Relaxed structures from a DFT study of C on As's site at the Ga core of the Lomer edge dislocation in GaAs (F-43m)

They can include metastable forms and reference structures, such as a clean host or a free molecule. Learned potentials proposed many of the starting structures, and made any amorphous part.

The defect in the dipole's cell (As279CGa280, net moment 0.9 μB), relaxed in r2SCAN:
560
Lattice="19.9079 -20.1493 -2.0116 19.9108 20.1493 1.9971 0 0 16.0337" pbc="T T T"
As 10.617 -5.311 -0.119
Ga 19.944 -18 -0.008
As 22.041 -16.568 -0.01
As 18.068 -16.504 -0.009
Ga 24.432 -12.292 -0.009
Ga 20.434 -12.246 -0.01
Ga 16.524 -12.111 -0.018
Ga 12.63 -11.961 -0.009
As 26.512 -10.892 -0.01
As 22.453 -10.816 -0.011
As 10.617 -10.657 -0.008
As 18.527 -10.746 -0.011
As 14.618 -10.635 -0.032
Ga 8.658 -6.661 -0.021
Ga 12.568 -6.663 -0.025
Ga 16.493 -6.555 -0.01
Ga 20.37 -6.475 -0.01
Ga 24.381 -6.47 -0.01
Ga 28.471 -6.382 -0.011
Ga 32.583 -6.383 -0.011
As 6.733 -5.224 -0.013
As 14.496 -5.225 -0.018
As 18.359 -5.036 -0.009
As 22.322 -5.027 -0.009
As 26.36 -4.976 -0.011
As 34.692 -4.977 -0.012
As 30.527 -4.858 -0.011
Ga 9.397 -1.316 -0.045
Ga 11.82 -1.316 -0.041
Ga 5.55 -0.832 -0.004
Ga 15.675 -0.833 -0.008
Ga 1.535 -0.744 -0.002
Ga 19.697 -0.744 -0.009
Ga 23.735 -0.697 -0.009
Ga 37.319 -0.697 -0.015
Ga 27.824 -0.619 -0.011
Ga 33.23 -0.618 -0.013
Ga 10.607 -4.048 1.946
As 19.547 -19.4 1.997
Ga 18.281 -15.081 1.992
Ga 22.255 -15.144 1.994
As 24.352 -13.753 1.993
As 20.327 -13.67 1.994
As 16.467 -13.497 1.989
Ga 18.531 -9.355 1.995
Ga 22.457 -9.369 1.993
Ga 26.502 -9.401 1.993
Ga 10.616 -9.318 1.998
Ga 14.62 -9.314 1.99
As 8.617 -7.993 1.995
As 12.618 -7.994 1.991
As 16.58 -7.926 1.994
As 20.475 -7.899 1.995
As 24.468 -7.932 1.994
As 28.514 -7.882 1.993
Ga 6.833 -3.876 1.995
Ga 14.389 -3.876 1.989
Ga 18.166 -3.626 1.996
Ga 22.137 -3.596 1.995
Ga 26.227 -3.52 1.994
Ga 34.827 -3.52 1.992
Ga 30.528 -3.362 1.993
As 8.782 -2.53 1.995
As 12.439 -2.532 1.999
As 5.113 -2.221 2.001
As 16.113 -2.221 1.997
As 20.055 -2.147 1.997
As 24.065 -2.116 1.995
As 36.986 -2.116 1.99
As 28.229 -2.021 1.994
As 32.825 -2.022 1.992
Ga 8.187 1.87 1.989
Ga 13.038 1.868 1.989
Ga 4.05 2.09 2.002
Ga 17.18 2.087 1.997
Ga 21.198 2.148 1.996
Ga 25.135 2.211 1.996
Ga 35.92 2.212 1.989
Ga 28.794 2.689 1.993
Ga 32.259 2.688 1.992
As 10.614 3.083 1.997
As 6.247 3.442 1.994
As 14.983 3.437 1.995
As 19.099 3.577 1.999
As 23.074 3.644 1.997
As 26.773 3.942 1.994
As 34.28 3.941 1.99
As 30.527 4.286 1.993
Ga 8.601 7.706 2.001
Ga 12.634 7.705 2.001
Ga 16.709 7.854 2.001
Ga 20.708 7.901 1.998
Ga 24.619 8.039 1.986
Ga 28.515 8.188 1.991
As 10.617 9.232 2.001
As 14.63 9.256 2
As 18.688 9.33 2
As 22.615 9.401 1.995
As 26.527 9.515 1.972
Ga 24.648 13.593 1.995
Ga 16.764 13.678 2
Ga 20.772 13.673 1.998
As 18.821 15.121 1.997
As 22.783 15.112 1.996
Ga 19.94 -17.996 4.001
As 22.041 -16.567 3.999
As 18.065 -16.497 4
Ga 24.434 -12.293 3.996
Ga 20.438 -12.247 3.999
Ga 16.538 -12.127 4
Ga 12.631 -11.966 4.002
As 26.513 -10.893 3.997
As 22.456 -10.817 3.997
As 10.617 -10.66 4.004
As 14.633 -10.658 4.001
As 18.531 -10.748 4
Ga 8.635 -6.663 4.005
Ga 12.591 -6.663 4.001
Ga 16.504 -6.563 4.001
Ga 20.374 -6.476 3.999
Ga 24.383 -6.471 3.998
Ga 28.471 -6.383 3.997
Ga 32.582 -6.384 3.997
As 10.615 -5.34 4.005
As 6.719 -5.226 4.007
As 14.509 -5.225 4.003
As 18.363 -5.037 4.001
As 22.325 -5.027 3.999
As 26.361 -4.977 3.998
As 34.691 -4.978 3.996
As 30.527 -4.858 3.997
Ga 9.394 -1.266 4.006
Ga 11.826 -1.268 4.007
Ga 5.546 -0.835 4.007
Ga 15.68 -0.835 4.003
Ga 1.532 -0.741 4.008
Ga 19.7 -0.742 4.002
Ga 23.736 -0.696 4
Ga 37.318 -0.696 3.995
Ga 27.825 -0.618 3.999
Ga 33.23 -0.617 3.996
As 7.747 0.505 4.005
As 13.48 0.502 4.006
As 3.673 0.689 4.007
As 17.558 0.686 4.003
As 21.594 0.749 4.002
As 25.628 0.823 4
As 35.426 0.823 3.994
As 29.282 1.351 3.998
As 31.769 1.35 3.997
Ga 10.616 4.61 4.005
Ga 6.409 4.883 4.005
Ga 14.822 4.88 4.004
Ga 18.886 5.002 4.002
Ga 22.862 5.067 3.998
Ga 26.684 5.317 3.997
Ga 34.37 5.317 3.994
Ga 30.528 5.591 3.995
As 8.583 6.196 4.005
As 12.649 6.196 4.004
As 16.788 6.392 4.004
As 20.815 6.476 4.002
As 24.676 6.653 3.992
As 28.518 6.851 3.995
As 32.537 6.852 3.993
Ga 10.618 10.739 4.005
Ga 14.642 10.748 4.004
Ga 18.686 10.777 4.004
Ga 22.611 10.793 4.001
Ga 26.524 10.836 3.994
As 16.676 12.215 4.004
As 20.667 12.248 4.002
As 24.562 12.222 3.999
As 12.63 12.267 4.004
Ga 22.973 16.523 4.001
Ga 19.006 16.553 4.002
As 21.085 18.002 4.001
As 19.549 -19.401 6.004
Ga 18.28 -15.08 6.007
Ga 22.253 -15.142 6.003
As 20.325 -13.669 6.004
As 24.346 -13.745 6.002
As 16.466 -13.496 6.013
Ga 18.531 -9.355 6.005
Ga 22.457 -9.37 6.002
Ga 26.502 -9.401 6.002
Ga 10.616 -9.318 6.009
Ga 14.619 -9.313 6.01
As 8.616 -7.993 6.017
As 12.618 -7.993 6.013
As 16.58 -7.926 6.008
As 20.475 -7.899 6.004
As 24.468 -7.932 6.002
As 28.514 -7.882 6.001
Ga 6.834 -3.876 6.019
Ga 14.39 -3.875 6.014
Ga 18.167 -3.626 6.006
Ga 22.138 -3.596 6.004
Ga 26.227 -3.52 6.002
Ga 34.827 -3.521 6.001
Ga 30.528 -3.363 6.001
As 8.783 -2.529 6.016
As 12.439 -2.532 6.018
As 5.114 -2.221 6.013
As 16.114 -2.221 6.008
As 20.056 -2.147 6.005
As 24.065 -2.116 6.004
As 36.987 -2.116 5.999
As 28.229 -2.022 6.002
As 32.825 -2.022 6
Ga 8.186 1.871 6.022
Ga 13.039 1.869 6.022
Ga 4.049 2.09 6.012
Ga 17.181 2.088 6.008
Ga 21.201 2.153 6.006
Ga 25.135 2.213 6.005
Ga 35.92 2.214 5.998
Ga 28.795 2.692 6.002
Ga 32.258 2.691 6
As 10.615 3.083 6.013
As 6.246 3.443 6.015
As 14.984 3.438 6.016
As 19.099 3.579 6.008
As 23.077 3.651 6.006
As 26.772 3.944 6.003
As 34.28 3.943 5.999
As 30.527 4.291 6.001
Ga 8.601 7.705 6.008
Ga 12.633 7.705 6.008
Ga 16.707 7.852 6.007
Ga 20.704 7.9 6.007
Ga 24.606 8.023 6.004
Ga 28.513 8.184 6.002
As 10.617 9.232 6.008
As 14.629 9.255 6.008
As 18.685 9.329 6.008
As 22.611 9.4 6.006
As 26.512 9.492 6.004
Ga 24.637 13.585 6.006
Ga 16.762 13.677 6.008
Ga 20.768 13.672 6.007
As 18.818 15.121 6.006
As 22.779 15.111 6.006
Ga 10.608 -4.048 6.062
Ga 19.942 -17.999 8.008
As 22.039 -16.566 8.007
As 18.067 -16.504 8.008
Ga 24.43 -12.29 8.007
Ga 20.434 -12.246 8.009
Ga 16.523 -12.11 8.019
Ga 12.629 -11.961 8.013
As 26.511 -10.891 8.006
As 22.452 -10.814 8.008
As 10.617 -10.657 8.015
As 18.527 -10.746 8.011
As 14.617 -10.633 8.034
Ga 8.658 -6.663 8.033
Ga 12.569 -6.662 8.027
Ga 16.492 -6.554 8.012
Ga 20.37 -6.475 8.008
Ga 24.381 -6.471 8.006
Ga 28.471 -6.383 8.006
Ga 32.583 -6.383 8.005
As 6.733 -5.224 8.028
As 14.495 -5.223 8.023
As 18.358 -5.036 8.01
As 22.323 -5.027 8.008
As 26.36 -4.977 8.006
As 34.692 -4.978 8.005
As 30.527 -4.858 8.006
Ga 5.551 -0.832 8.018
Ga 15.677 -0.833 8.013
Ga 1.535 -0.743 8.016
Ga 19.698 -0.743 8.01
Ga 23.735 -0.696 8.008
Ga 37.319 -0.696 8.003
Ga 27.825 -0.618 8.006
Ga 33.23 -0.617 8.004
As 7.764 0.481 8.031
As 13.464 0.476 8.031
As 3.674 0.688 8.016
As 17.556 0.686 8.012
As 21.593 0.748 8.009
As 25.628 0.823 8.009
As 35.426 0.823 8.002
As 31.769 1.35 8.004
As 29.282 1.351 8.005
Ga 10.616 4.616 8.014
Ga 6.402 4.898 8.013
Ga 14.828 4.894 8.013
Ga 18.888 5.004 8.011
Ga 22.863 5.068 8.013
Ga 26.684 5.317 8.008
Ga 34.37 5.317 8.004
Ga 30.528 5.591 8.007
As 8.582 6.201 8.014
As 12.651 6.2 8.013
As 16.793 6.399 8.013
As 20.817 6.477 8.012
As 24.677 6.654 8.016
As 28.518 6.852 8.009
As 32.536 6.852 8.006
Ga 10.618 10.738 8.013
Ga 14.642 10.748 8.012
Ga 18.685 10.777 8.012
Ga 22.611 10.792 8.012
Ga 26.524 10.836 8.014
As 16.676 12.215 8.012
As 20.667 12.248 8.011
As 24.562 12.222 8.013
As 12.63 12.267 8.013
Ga 22.974 16.523 8.011
Ga 19.006 16.553 8.011
As 21.086 18.002 8.009
As 10.615 -5.313 8.126
Ga 9.397 -1.315 8.057
Ga 11.822 -1.316 8.056
As 19.547 -19.401 10.013
Ga 18.283 -15.085 10.012
Ga 22.253 -15.143 10.012
As 20.325 -13.67 10.012
As 24.346 -13.745 10.011
As 16.469 -13.504 10.014
Ga 18.521 -9.352 10.015
Ga 22.451 -9.367 10.012
Ga 26.5 -9.399 10.011
Ga 10.616 -9.298 10.009
Ga 14.58 -9.269 10.043
As 16.569 -7.923 10.016
As 20.466 -7.897 10.014
As 24.463 -7.931 10.011
As 28.512 -7.881 10.01
Ga 6.839 -3.867 10.045
Ga 14.383 -3.864 10.039
Ga 18.158 -3.625 10.014
Ga 22.133 -3.595 10.013
Ga 26.226 -3.52 10.011
Ga 34.829 -3.521 10.009
Ga 30.528 -3.363 10.01
As 5.12 -2.216 10.02
As 16.109 -2.217 10.016
As 20.05 -2.149 10.014
As 24.063 -2.117 10.012
As 36.989 -2.117 10.007
As 28.228 -2.022 10.011
As 32.826 -2.023 10.008
Ga 8.178 1.891 10.018
Ga 13.047 1.885 10.019
Ga 4.048 2.093 10.019
Ga 17.182 2.09 10.014
Ga 21.199 2.149 10.013
Ga 25.135 2.212 10.013
Ga 35.919 2.212 10.006
Ga 28.794 2.689 10.01
Ga 32.258 2.688 10.008
As 10.615 3.09 10.019
As 14.99 3.449 10.018
As 6.238 3.455 10.016
As 19.101 3.58 10.016
As 23.075 3.645 10.014
As 26.773 3.942 10.011
As 34.28 3.941 10.008
As 30.526 4.287 10.009
Ga 8.6 7.708 10.018
Ga 12.634 7.708 10.017
Ga 16.711 7.856 10.018
Ga 20.708 7.901 10.017
Ga 24.619 8.039 10.023
Ga 28.515 8.188 10.014
As 10.617 9.233 10.018
As 14.631 9.257 10.017
As 18.689 9.331 10.018
As 22.615 9.401 10.017
As 26.527 9.515 10.037
Ga 24.648 13.592 10.017
Ga 16.764 13.678 10.016
Ga 20.772 13.673 10.016
As 18.821 15.121 10.015
As 22.783 15.112 10.015
As 8.649 -7.932 10.079
As 12.584 -7.931 10.076
As 8.84 -2.607 10.062
As 12.381 -2.608 10.063
Ga 10.606 -4.225 10.364
Ga 19.942 -17.999 12.017
As 22.039 -16.567 12.016
As 18.067 -16.503 12.016
Ga 24.431 -12.29 12.015
Ga 20.435 -12.246 12.016
Ga 16.534 -12.123 12.017
Ga 12.622 -11.96 12.019
As 26.512 -10.891 12.015
As 22.453 -10.815 12.015
As 14.627 -10.657 12.017
As 18.528 -10.748 12.017
As 10.617 -10.646 12.02
Ga 16.435 -6.556 12.017
Ga 20.344 -6.471 12.016
Ga 24.371 -6.47 12.015
Ga 8.956 -6.445 12.022
Ga 12.271 -6.445 12.018
Ga 28.468 -6.383 12.015
Ga 32.586 -6.383 12.014
C 10.615 -5.363 12.02
As 6.819 -5.252 12.024
As 14.41 -5.252 12.019
As 18.316 -5.04 12.017
As 22.306 -5.029 12.016
As 26.354 -4.977 12.015
As 34.698 -4.978 12.013
As 30.527 -4.859 12.014
Ga 9.383 -1.25 12.023
Ga 11.83 -1.254 12.024
Ga 5.544 -0.827 12.024
Ga 15.684 -0.829 12.019
Ga 1.533 -0.741 12.024
Ga 19.699 -0.742 12.017
Ga 23.736 -0.697 12.016
Ga 37.318 -0.696 12.011
Ga 27.824 -0.619 12.015
Ga 33.23 -0.618 12.012
As 7.738 0.516 12.021
As 13.489 0.507 12.023
As 3.669 0.692 12.024
As 17.561 0.69 12.019
As 21.594 0.747 12.018
As 25.628 0.822 12.017
As 35.426 0.822 12.01
As 29.282 1.35 12.014
As 31.769 1.349 12.012
Ga 10.616 4.619 12.022
Ga 6.402 4.898 12.022
Ga 14.828 4.894 12.022
Ga 18.887 5.003 12.02
Ga 22.86 5.063 12.018
Ga 26.686 5.317 12.016
Ga 34.368 5.316 12.012
Ga 30.528 5.587 12.013
As 8.582 6.202 12.022
As 12.651 6.201 12.022
As 16.793 6.4 12.022
As 20.816 6.476 12.021
As 24.674 6.646 12.018
As 28.52 6.85 12.016
As 32.534 6.85 12.013
Ga 10.618 10.74 12.022
Ga 14.644 10.749 12.022
Ga 18.692 10.78 12.022
Ga 22.621 10.796 12.021
Ga 26.562 10.879 12.046
As 16.68 12.216 12.021
As 24.573 12.225 12.021
As 12.632 12.267 12.021
As 20.676 12.25 12.021
Ga 22.983 16.524 12.02
Ga 19.011 16.554 12.02
As 21.091 18 12.018
Ga 10.604 -4.223 13.671
As 19.549 -19.402 14.021
Ga 18.283 -15.085 14.021
Ga 22.253 -15.143 14.02
As 20.325 -13.67 14.02
As 24.346 -13.745 14.02
As 16.469 -13.504 14.021
Ga 18.522 -9.352 14.019
Ga 22.452 -9.367 14.019
Ga 26.5 -9.4 14.019
Ga 10.617 -9.297 14.031
Ga 14.582 -9.27 13.993
As 8.65 -7.931 13.966
As 12.585 -7.932 13.961
As 16.57 -7.923 14.019
As 20.467 -7.897 14.019
As 24.464 -7.932 14.019
As 28.512 -7.882 14.019
Ga 6.838 -3.867 14.003
Ga 14.382 -3.866 13.997
Ga 18.156 -3.625 14.02
Ga 22.132 -3.595 14.02
Ga 26.225 -3.52 14.019
Ga 34.829 -3.521 14.017
Ga 30.528 -3.363 14.018
As 8.839 -2.608 13.982
As 12.38 -2.61 13.989
As 5.118 -2.216 14.027
As 16.107 -2.217 14.023
As 20.049 -2.149 14.02
As 24.062 -2.117 14.02
As 36.989 -2.117 14.015
As 28.228 -2.023 14.019
As 32.826 -2.023 14.016
Ga 8.178 1.891 14.026
Ga 13.047 1.886 14.025
Ga 4.048 2.093 14.029
Ga 17.182 2.09 14.023
Ga 21.2 2.149 14.022
Ga 25.135 2.211 14.021
Ga 35.919 2.212 14.014
Ga 28.795 2.689 14.018
Ga 32.258 2.687 14.017
As 10.615 3.09 14.024
As 14.991 3.449 14.028
As 6.239 3.455 14.027
As 19.101 3.579 14.025
As 23.075 3.645 14.023
As 26.773 3.941 14.019
As 34.28 3.94 14.016
As 30.527 4.286 14.018
Ga 8.6 7.708 14.026
Ga 12.634 7.708 14.026
Ga 16.71 7.856 14.026
Ga 20.707 7.9 14.024
Ga 24.61 8.027 14.022
Ga 28.523 8.19 14.019
As 10.617 9.233 14.026
As 14.631 9.257 14.026
As 18.689 9.331 14.026
As 22.614 9.4 14.023
As 26.518 9.493 14.022
Ga 24.707 13.591 14.022
Ga 16.774 13.678 14.025
Ga 20.8 13.678 14.024
As 18.838 15.12 14.023
As 22.827 15.108 14.022
As 7.763 0.479 16.012
As 13.463 0.476 16.014
As 3.674 0.688 16.032
As 17.555 0.685 16.027
As 21.592 0.746 16.026
As 25.628 0.821 16.025
As 35.426 0.822 16.018
As 29.282 1.35 16.023
As 31.769 1.349 16.021
Ga 10.616 4.616 16.029
Ga 6.402 4.898 16.031
Ga 14.828 4.894 16.031
Ga 18.887 5.003 16.029
Ga 22.86 5.063 16.027
Ga 26.686 5.316 16.023
Ga 34.369 5.316 16.019
Ga 30.528 5.587 16.022
As 8.582 6.201 16.03
As 12.651 6.2 16.03
As 16.793 6.399 16.031
As 20.816 6.476 16.028
As 24.674 6.645 16.024
As 28.52 6.85 16.022
As 32.535 6.85 16.019
Ga 10.618 10.739 16.03
Ga 14.644 10.749 16.03
Ga 18.691 10.779 16.029
Ga 22.621 10.796 16.025
Ga 26.562 10.88 15.998
As 16.68 12.216 16.029
As 24.573 12.225 16.024
As 12.632 12.267 16.03
As 20.675 12.25 16.026
Ga 22.983 16.524 16.025
Ga 19.011 16.554 16.027
As 21.091 18 16.024
